Relaxed surfaces of RbCa2ReMo2O12 (C2/c)

Miller indices refer to the conventional cell with roughly a = 17.3 Å, b = 10.0 Å, c = 10.3 Å, beta = 124.2°. A slab's termination, or an adsorbate's site, needn't be the most stable one. Unless it was free, the lattice is the bulk crystal's, which may come from another functional.

A (11-1) slab (8 Ca, 8 Mo, 48 O, 4 Rb and 4 Re atoms), relaxed in r2SCAN with the first 34 atoms held:
72
Lattice="9.9472 0 0 -0.0426 10.4722 0 0 0 30.3433" pbc="T T F"
O 8.315 0.503 12.193
O 1.608 5.851 12.175
O 4.28 8.932 12.345
O 3.451 1.678 12.681
O 5.471 3.708 12.683
O 6.322 6.955 12.652
Ca 7.381 4.967 12.968
Ca 2.528 10.069 13.171
Re 8.899 1.247 13.633
O 0.67 1.073 13.709
O 8.499 2.923 13.665
Mo 0.956 6.52 13.665
O 1.19 8.269 13.703
O 9.17 6.189 13.776
O 8.192 0.465 15.003
O 1.776 5.738 15.028
Rb 2.504 2.847 15.172
Rb 7.457 8.083 15.172
O 6.764 5.23 15.341
O 3.19 10.429 15.316
O 4.339 4.621 16.635
O 3.777 7.897 16.64
O 5.744 9.977 16.567
O 6.457 2.772 16.678
Re 6.057 4.447 16.711
Mo 4.01 9.647 16.679
Ca 2.439 6.098 17.173
Ca 7.575 0.727 17.375
O 9.485 1.987 17.66
O 1.558 4.016 17.663
O 8.591 9.212 17.691
O 0.687 7.235 17.998
O 6.641 5.192 18.15
O 3.358 10.316 18.168
O 8.191 4.456 8.005
O 1.733 10.025 8.243
Rb 7.367 6.937 8.555
O 9.141 9.358 9.274
O 0.697 4.307 9.413
O 1.364 7.528 9.422
Mo 8.934 3.866 9.46
Re 0.926 9.206 9.496
O 8.712 2.102 9.585
Ca 7.423 0.378 10.09
Ca 2.454 5.471 10.171
O 4.428 6.735 10.447
O 6.406 8.787 10.408
O 3.633 3.582 10.506
O 5.641 1.53 10.769
O 8.141 4.725 10.815
O 1.401 9.876 11.018
Mo 5.338 7.843 11.475
Mo 4.551 2.613 11.647
Mo 0.451 3.085 18.689
Mo 9.573 8.322 18.884
O 6.656 1.307 19.345
O 3.401 6.21 19.457
O 9.318 4.156 19.585
O 1.424 2.183 19.872
O 8.556 7.325 19.925
O 0.601 9.425 19.854
Ca 2.543 0.191 20.144
Ca 7.506 5.349 20.275
Re 4.044 7.031 20.843
O 3.615 8.703 20.837
Mo 5.981 1.906 20.871
O 6.047 3.71 20.913
O 5.762 6.853 20.873
O 4.25 1.423 21.06
Rb 2.86 3.63 21.814
O 6.894 1.299 22.181
O 3.389 6.297 22.252

A (100) slab (8 Ca, 8 Mo, 48 O, 4 Rb and 4 Re atoms), relaxed in r2SCAN:
72
Lattice="10.0247 0 0 0 10.4387 0 0 0 30.2775" pbc="T T F"
O 8.754 1.347 7.971
O 1.815 6.755 8.051
Rb 8.09 9.204 8.356
O 9.275 6.881 9.349
Mo 1 7.326 9.436
O 1.069 9.121 9.447
Mo 8.991 1.966 9.57
O 8.342 3.609 9.701
O 0.694 1.945 9.962
O 6.295 7.562 10.221
Ca 2.216 0.396 10.311
O 3.862 2.199 10.3
Ca 7.73 5.598 10.315
O 4.227 9.464 10.528
O 5.574 4.462 10.592
O 8.114 0.86 10.673
O 1.765 6.66 10.891
Re 4.66 3.251 11.417
Re 5.299 8.406 11.37
O 4.43 7.273 12.328
O 5.697 2.297 12.411
O 3.487 4.018 12.432
O 6.325 9.318 12.414
O 1.932 0.145 12.511
O 8.253 5.633 12.489
Ca 7.639 0.916 12.92
Ca 2.349 6.16 12.991
O 8.537 2.916 13.515
O 9.336 9.984 13.65
Mo 8.989 4.6 13.734
O 0.727 4.709 13.681
Mo 1.064 9.783 13.831
O 1.427 8.065 13.857
O 6.598 0.422 14.933
O 3.431 5.744 14.983
Rb 7.57 8.047 15.092
Rb 2.557 2.905 15.185
O 1.586 0.092 15.345
O 8.443 5.208 15.295
Mo 6.076 1.169 16.446
O 6.439 2.887 16.421
Mo 3.977 6.352 16.543
O 4.324 0.969 16.628
O 5.74 6.244 16.597
O 3.525 8.036 16.762
Ca 7.361 4.793 17.287
Ca 2.626 10.036 17.358
O 6.945 0.368 17.766
O 3.24 5.319 17.789
O 8.5 6.934 17.846
O 1.313 1.634 17.863
O 9.442 3.679 17.95
O 0.685 8.656 17.867
Re 0.287 2.546 18.908
Re 9.672 7.701 18.861
O 6.777 4.292 19.387
O 3.102 10.093 19.604
O 9.239 1.488 19.749
O 0.562 6.49 19.686
Ca 7.228 0.117 19.966
Ca 2.718 5.355 19.962
O 8.874 8.753 19.977
O 1.282 3.39 20.057
O 5.707 9.008 20.316
O 3.329 7.343 20.577
Mo 3.979 8.986 20.708
O 6.082 1.831 20.83
Mo 6.012 3.627 20.842
O 4.262 4.071 20.928
Rb 3.078 1.748 21.921
O 6.828 4.198 22.227
O 3.742 9.605 22.307

A (31-1) slab (20 Ca, 20 Mo, 120 O, 10 Rb and 10 Re atoms), relaxed in r2SCAN:
180
Lattice="10.4723 0 0 0.9164 14.4438 0 0 0 42.3078" pbc="T T F"
O 6.628 1.649 8.064
O 3.647 5.605 8.4
O 2.042 10.344 9.653
Mo 6.715 1.772 9.758
O 9.974 9.003 9.886
Re 3.891 5.858 10.058
O 7.691 3.204 10.203
O 10.051 11.947 10.263
O 7.524 0.29 10.405
O 5.069 1.955 10.421
O 5.596 5.93 10.381
Mo 10.914 10.364 10.402
O 3.13 7.354 10.522
Rb 10.413 0.076 10.732
O 3.159 4.55 10.942
Ca 8.164 12.703 11.2
Ca 7.516 5.026 11.389
Ca 3.208 9.551 11.514
Ca 3.216 2.243 11.596
O 7.929 7.462 11.792
O 7.881 10.325 11.842
O 3.712 14.433 11.809
Rb 10.894 7.157 12.023
O 5.502 8.852 12.084
O 0.928 10.019 12.08
O 3.975 11.58 12.063
O 0.98 2.565 12.157
O 9.524 4.7 12.422
O 6.297 13.204 12.422
Re 7.18 8.874 12.465
Mo 4.547 13.122 12.671
O 9.659 13.217 12.976
O 6.232 4.456 13.117
Mo 10.591 3.595 13.314
O 2.757 8.257 13.363
O 4.075 2.559 13.625
O 1.253 4.597 14.23
O 7.395 8.822 14.183
Mo 5.287 3.614 14.344
O 9.661 2.58 14.41
O 4.213 13.228 14.403
Re 9.837 12.997 14.685
O 10.798 8.457 14.902
Mo 2.088 8.641 14.947
O 9.143 11.488 15.146
O 1.031 13.062 15.104
O 6.331 2.592 15.334
O 4.48 4.823 15.348
O 2.572 10.26 15.433
O 9.005 14.278 15.495
O 2.787 7.453 16.059
Ca 8.976 9.229 16.118
Rb 5.235 0.02 16.177
Ca 2.356 5.217 16.17
Ca 3.039 12.307 16.197
Ca 8.354 2.194 16.263
Rb 5.691 7.239 16.337
O 8.587 7.106 16.901
O 2.4 0.166 16.968
O 2.232 2.965 16.966
O 8.569 4.251 17.143
O 6.923 9.735 17.067
O 5.057 11.922 17.149
O 10.364 1.404 17.342
O 0.573 5.664 17.537
Re 1.583 1.525 17.653
Mo 9.296 5.726 17.764
O 10.159 10.11 17.829
O 7.133 1.309 17.993
O 3.916 5.485 18.098
Mo 5.986 10.785 18.139
O 1.859 11.989 18.148
Mo 0.725 10.932 18.99
O 4.921 9.78 19.126
O 7.064 11.728 19.157
O 1.833 1.534 19.362
O 8.966 5.881 19.495
Mo 6.855 1.513 19.726
Re 4.092 5.602 19.81
O 1.586 9.713 19.95
O 5.116 1.61 20.007
O 10.239 11.942 20.081
O 5.769 5.63 20.207
O 7.649 2.973 20.299
O 3.348 7.069 20.344
O 7.579 0.138 20.575
O 3.295 4.27 20.56
Ca 3.593 9.4 20.987
Ca 8.168 12.381 20.997
Rb 0.478 7.182 21.154
Rb 0.937 14.404 21.154
Ca 3.261 1.982 21.31
Ca 7.836 4.963 21.32
O 8.134 10.094 21.748
O 3.85 14.226 21.732
O 8.081 7.295 21.964
O 3.781 11.391 22.008
O 5.66 8.734 22.101
O 1.19 2.421 22.226
O 6.313 12.754 22.3
O 9.843 4.65 22.358
Re 7.337 8.761 22.498
Mo 4.574 12.851 22.581
O 2.464 8.482 22.813
O 9.596 12.829 22.946
O 4.366 2.636 23.151
O 6.509 4.583 23.182
Mo 0.232 3.431 23.318
O 9.571 2.374 24.16
Mo 5.443 3.578 24.168
O 7.513 8.879 24.21
O 4.296 13.054 24.315
O 1.27 4.253 24.479
Mo 2.133 8.637 24.544
Re 9.846 12.839 24.655
O 10.857 8.699 24.771
O 1.065 12.96 24.965
O 6.372 2.441 25.159
O 4.506 4.628 25.241
O 2.861 10.112 25.164
O 9.197 11.398 25.341
O 9.029 14.197 25.34
O 2.842 7.257 25.407
Rb 5.738 7.125 25.97
Ca 3.075 12.17 26.045
Ca 8.39 2.056 26.111
Ca 9.073 9.146 26.138
Rb 6.194 14.344 26.13
Ca 2.453 5.134 26.189
O 8.643 6.91 26.248
O 2.425 0.085 26.812
O 8.857 4.104 26.875
O 6.949 9.541 26.96
O 5.098 11.771 26.974
O 10.398 1.302 27.203
O 2.286 2.875 27.162
Mo 9.341 5.723 27.361
O 0.631 5.906 27.406
Re 1.593 1.367 27.623
O 7.216 1.135 27.905
O 1.768 11.783 27.898
Mo 6.142 10.749 27.964
O 4.034 5.542 28.125
O 10.176 9.767 28.078
O 7.354 11.804 28.683
O 8.672 6.106 28.945
Mo 0.838 10.768 28.994
O 5.198 9.907 29.191
O 1.771 1.146 29.332
Mo 6.882 1.241 29.637
Re 4.249 5.49 29.843
O 5.132 1.159 29.885
O 1.905 9.663 29.885
O 7.454 2.783 30.244
O 10.501 4.344 30.228
O 5.927 5.512 30.224
O 10.449 11.799 30.15
Rb 0.536 7.207 30.285
O 3.549 4.039 30.466
O 3.5 6.902 30.515
O 8.633 14.374 30.499
Ca 8.213 12.121 30.711
Ca 8.221 4.812 30.794
Ca 3.913 9.337 30.919
Ca 3.265 1.66 31.107
O 8.271 9.814 31.366
Rb 1.016 14.287 31.576
O 8.299 7.009 31.786
Mo 0.515 3.999 31.906
O 5.833 8.434 31.926
O 6.36 12.408 31.887
O 3.905 14.073 31.902
O 1.378 2.416 32.045
O 3.738 11.16 32.105
Re 7.538 8.506 32.249
O 1.455 5.36 32.422
Mo 4.714 12.591 32.55
O 9.387 4.019 32.654
O 7.782 8.758 33.908
O 4.802 12.714 34.244

A (021) slab (12 Ca, 12 Mo, 72 O, 6 Rb and 6 Re atoms), relaxed in r2SCAN with the first 41 atoms held:
108
Lattice="10.4723 0 0 -4.7173 16.5239 0 0 0 29.2474" pbc="T T F"
Ca 0.737 4.672 12.297
O 6.224 9.32 12.307
Rb -1.88 15.839 12.45
O 5.205 5.834 12.594
Ca 0.22 10.482 12.603
O 5.699 15.257 12.893
O 9.217 3.865 13.04
O 1.988 3.074 13.39
O 1.087 6.378 13.716
O -1.829 9.788 13.715
Re 6.966 9.421 13.858
O 1.435 9.222 14.114
Ca 6.088 0.237 14.227
O 7.232 2.169 14.206
O 4.01 1.251 14.279
O 3.165 15.318 14.336
Mo 8.311 3.521 14.523
O 0.485 12.073 14.468
Mo 4.913 15.119 14.476
Rb 3.336 11.366 14.624
O -0.114 14.822 14.571
Mo 3.078 2.687 14.724
O 6.785 7.909 14.677
Mo 1.758 7.613 14.772
O 6.186 10.658 14.78
O 3.507 7.413 14.912
O 4.157 4.038 15.042
O 7.379 4.957 14.968
Ca 5.301 5.97 15.021
O 5.237 13.509 15.134
Re -0.295 13.31 15.39
O -1.972 12.943 15.532
O 5.585 16.354 15.531
O 9.4 3.133 15.857
O 2.171 2.342 16.207
O 0.973 7.474 16.355
Ca 6.452 12.249 16.645
O 6.183 0.373 16.654
Rb -1.921 6.892 16.797
O 0.448 13.411 16.941
Ca 0.179 1.535 16.95
O 1.276 1.924 8.051
Rb 2.595 7.846 8.445
O -0.03 7.688 8.524
Ca 1.085 13.795 8.796
O 2.524 12.124 8.882
O -0.888 12.841 8.938
O 0.555 15.92 9.171
Re 1.115 1.616 9.723
O 4.113 9.884 9.686
O -3.037 11.015 9.71
O 7.847 7.617 9.792
O 0.117 0.199 9.967
O 7.341 1.308 9.957
Ca 6.25 9.118 10.039
O 4.832 7.118 10.086
Mo -0.856 7.564 10.053
O 5.244 4.351 10.224
Mo -2.09 12.43 10.185
O 2.881 14.926 10.205
Mo 3.357 11.39 10.264
O 2.663 1.322 10.4
Mo 1.794 16.373 10.362
O 0.406 3.011 10.491
Rb 8.071 3.88 10.482
O -3.147 13.821 10.45
O -0.438 6.014 10.79
Ca 5.187 14.674 10.799
O 4.602 12.455 10.878
Re 4.516 5.677 11.022
O 2.803 5.443 11.089
O -0.331 8.906 11.083
O 2.205 11.08 11.561
O -1.195 12.108 11.668
O 1.075 16.427 11.971
O 5.66 6.411 17.201
O 4.405 11.548 17.363
O -2.647 10.598 17.539
O 8.593 0.91 18.048
O 2.126 10.02 18.065
O -3.414 13.791 18.079
Re 6.932 0.467 18.215
O 1.389 0.197 18.362
Ca 1.35 7.937 18.514
O 8.447 4.623 18.619
O 0.4 3.155 18.739
Mo 3.342 11.104 18.714
Mo 4.947 6.321 18.832
O -0.724 8.888 18.761
O 3.44 7.247 18.882
Rb 3.306 2.245 18.977
Mo -1.669 10.361 18.992
O 2.081 15.45 18.999
Mo -2.888 15.158 19.103
O 6.107 1.638 19.15
O 0.362 5.968 19.203
O 4.603 4.69 19.265
O -0.62 11.732 19.3
Ca 0.568 13.675 19.273
O -1.096 15.125 19.297
Re -0.517 4.47 19.423
O 2.524 12.504 19.368
O 6.053 7.111 20.01
O 4.249 10.288 20.014
O -2.744 10.115 20.389
O -3.612 15.03 20.645
Ca 5.874 9.101 20.805
O -0.768 4.194 21.086

A (210) slab (16 Ca, 16 Mo, 96 O, 8 Rb and 8 Re atoms), relaxed in r2SCAN with the first 80 atoms held:
144
Lattice="10.4387 0 0 -1.0271 24.6718 0 0 0 31.0019" pbc="T T F"
Ca 5.028 11.288 12.256
Re 2.096 8.563 12.364
Ca 4.514 23.395 12.421
O 6.46 6.495 12.472
O 2.951 10.03 12.688
Ca 3.87 17.802 12.739
Re 7.316 7.962 12.796
Ca 4.384 5.237 12.904
O 6.19 9.259 12.929
O 2.363 4.258 12.962
O -0.725 18.709 13.031
Mo 0.66 3.863 13.142
O 6.535 23.025 13.329
O 5.75 3.488 13.394
O 5.162 0.677 13.598
O 0.971 8.274 13.636
O 9.469 13.011 13.596
Mo 8.239 22.728 13.645
O 5.947 16.99 13.792
O -0.211 5.223 13.856
O 3.148 22.369 13.92
Rb 2.353 0.058 14.04
Rb 1.839 12.394 14.04
O 0.531 2.419 14.161
O 3.89 19.565 14.225
O 8.171 7.798 14.289
Mo 5.879 2.06 14.436
O 2.708 16.514 14.445
O 4.648 11.777 14.485
O 8.956 24.111 14.483
O 8.367 21.3 14.687
O 7.583 1.763 14.752
Mo 3.019 20.924 14.939
O 4.403 6.078 15.05
O 1.315 20.53 15.119
O 7.928 15.529 15.152
Ca -0.705 19.55 15.177
Ca -0.191 6.986 15.342
Re 6.802 16.826 15.285
O 0.727 14.757 15.393
O 7.657 18.293 15.609
Ca 9.603 1.393 15.66
Re 1.583 16.224 15.717
Ca 9.09 13.5 15.824
O 7.069 12.521 15.883
O 0.457 17.522 15.85
O 5.008 2.3 15.952
Mo 5.365 12.126 16.063
O 1.829 6.616 16.25
O 0.018 11.75 16.315
O 9.868 8.939 16.519
O 3.736 21.274 16.517
Mo 3.533 6.319 16.566
O 5.676 16.536 16.557
O 1.241 0.581 16.713
O 8.881 5.96 16.841
O 4.495 13.485 16.777
Rb 7.059 8.321 16.961
Rb 6.545 20.656 16.961
O 9.623 3.156 17.145
O 5.237 10.681 17.082
O 2.438 16.06 17.21
O 8.441 0.105 17.366
O 4.25 7.702 17.404
Mo 0.146 10.322 17.357
O 9.354 20.039 17.405
O 3.661 4.891 17.608
O 1.85 10.025 17.673
Mo 8.752 4.515 17.86
O 7.048 4.121 18.04
O 9.109 14.341 17.971
Ca 5.028 3.141 18.098
O 2.195 23.791 18.073
Re 2.096 0.417 18.206
Ca 4.514 15.248 18.262
O 5.433 23.02 18.314
O 2.951 1.884 18.53
Ca 3.87 9.655 18.581
Re 6.288 24.487 18.638
Ca 3.357 21.763 18.745
O 5.796 24.653 7.804
O 4.495 20.028 8.74
Re 7.584 0.167 9.314
O 7.913 23.738 9.424
O 8.12 1.796 9.464
O 5.043 14.398 9.547
O 2.153 14.717 9.867
Ca 0.069 15.222 9.944
O 7.01 20.596 9.97
Ca 8.838 21.701 10.113
Mo 5.272 20.229 10.246
O -0.11 20.055 10.542
O -0.592 17.202 10.561
O 5.4 24.541 10.583
Mo 3.734 14.425 10.667
O 1.287 8.692 10.878
Rb 6.843 16.397 10.862
O 8.913 14.193 10.981
O 4.498 21.557 11.14
O 5.175 18.686 11.165
Rb 7.841 3.973 11.267
O 9.776 11.491 11.277
O 8.403 8.243 11.521
Mo 0.106 18.582 11.485
O -0.034 3.516 11.587
O 3.66 12.883 11.568
O 4.088 15.729 11.799
O 1.801 18.261 11.791
Mo 8.782 12.686 11.988
O 7.083 12.152 12.057
O 9.144 22.488 12.147
O 3.245 7.253 12.256
O 6.166 1.126 18.746
O 9.68 10.563 18.855
O 1.302 20.899 18.945
Mo -0.397 20.364 19.014
O 6.583 14.789 19.211
O 4.296 17.321 19.203
O 9.445 4.863 19.415
O 4.725 20.168 19.434
O 1.008 0.136 19.481
Mo 8.279 14.468 19.517
Rb 1.571 4.405 19.735
O 9.047 21.559 19.725
O 3.21 14.364 19.837
O 3.886 11.493 19.862
O -0.529 18.857 20.021
Rb 1.541 16.653 20.14
O 7.098 24.358 20.124
Mo 4.65 18.625 20.335
O 2.985 8.509 20.419
O 8.977 15.848 20.441
O 8.495 12.996 20.46
Mo 3.113 12.821 20.756
Ca -0.454 11.35 20.889
O 1.375 12.454 21.032
Ca 8.316 17.828 21.058
O 6.231 18.334 21.135
O 1.292 6.582 21.538
O 3.341 18.652 21.455
O 0.471 9.312 21.578
Re 1.828 8.212 21.688
O 3.89 13.022 22.262
O 2.589 8.397 23.198
